Relaxed surfaces of ThCu2As2 (P-3m1)

Miller indices refer to the conventional cell with roughly a = 4.1 Å, c = 6.7 Å. A slab's termination, or an adsorbate's site, needn't be the most stable one. Unless it was free, the lattice is the bulk crystal's, which may come from another functional.

A (01-11) slab (6 As, 6 Cu and 3 Th atoms), relaxed in RPBE:
15
Lattice="4.2111 0 0 -2.1055 7.6307 0 0 0 24.0458" pbc="T T F"
As 0 5.541 8.563
Cu 2.106 4.4 8.75
As 2.106 1.986 8.962
Th 2.106 7.536 8.965
Cu 0 3.126 9.739
Cu 0 6.169 11.031
As 2.106 7.244 11.877
Th 2.106 1.743 12.023
As 0 3.873 12.168
Cu 2.106 4.948 13.015
Cu 0 0.36 14.306
As 2.106 1.5 15.084
Th 0 3.581 15.081
Cu 0 6.716 15.296
As 2.106 5.576 15.483

A (01-11) slab with H added as an adsorbate (12 As, 12 Cu, 1 H and 6 Th atoms), relaxed in RPBE with the first 16 atoms held:
31
Lattice="2.1055 7.6307 0 -8.4221 0 0 0 0 24.0458" pbc="T T F"
As -4.211 5.541 7.313
As 0 5.541 7.313
Cu -6.317 4.4 7.5
Cu -2.106 4.4 7.5
As -6.317 1.986 7.712
As -2.106 1.986 7.712
Th -6.317 7.536 7.715
Th -2.106 7.536 7.715
Cu -4.211 3.126 8.489
Cu 0 3.126 8.489
Cu -4.211 6.169 9.781
Cu 0 6.169 9.781
As -6.317 7.244 10.627
As -2.106 7.244 10.627
Th -6.317 1.743 10.773
Th -2.106 1.743 10.773
As -4.197 3.865 10.992
As -0.01 3.87 10.983
Cu -6.314 4.909 11.733
Cu -2.103 4.939 11.871
Cu -4.179 0.302 13.035
Cu -0.041 0.401 13.001
As -6.307 1.37 13.724
As -2.119 1.542 13.845
Th -4.338 3.555 13.99
Th 0.141 3.558 13.981
As -6.321 5.753 14.076
Cu -4.139 6.652 14.069
Cu -0.048 6.762 14.103
As -2.077 5.492 14.336
H -6.312 3.517 15.229

A (01-11) slab with H added as an adsorbate (12 As, 12 Cu, 1 H and 6 Th atoms), relaxed in RPBE with the first 16 atoms held:
31
Lattice="2.1055 7.6307 0 -8.4221 0 0 0 0 24.0458" pbc="T T F"
As -4.211 5.541 7.313
As 0 5.541 7.313
Cu -6.317 4.4 7.5
Cu -2.106 4.4 7.5
As -6.317 1.986 7.712
As -2.106 1.986 7.712
Th -6.317 7.536 7.715
Th -2.106 7.536 7.715
Cu -4.211 3.126 8.489
Cu 0 3.126 8.489
Cu -4.211 6.169 9.781
Cu 0 6.169 9.781
As -6.317 7.244 10.627
As -2.106 7.244 10.627
Th -6.317 1.743 10.773
Th -2.106 1.743 10.773
As -4.224 3.888 10.944
As 0.012 3.851 10.975
Cu -2.09 4.937 11.774
Cu -6.338 5.017 11.847
Cu -4.211 0.349 13.027
As -6.234 1.523 13.812
As -2.193 1.528 13.813
Th -4.219 3.627 13.867
Th 0.003 3.56 13.972
Cu -4.198 6.769 14.085
Cu -0.016 6.773 14.121
As -2.1 5.603 14.225
As -6.321 5.649 14.334
Cu -0.003 0.558 14.651
H -0.001 1.916 15.592
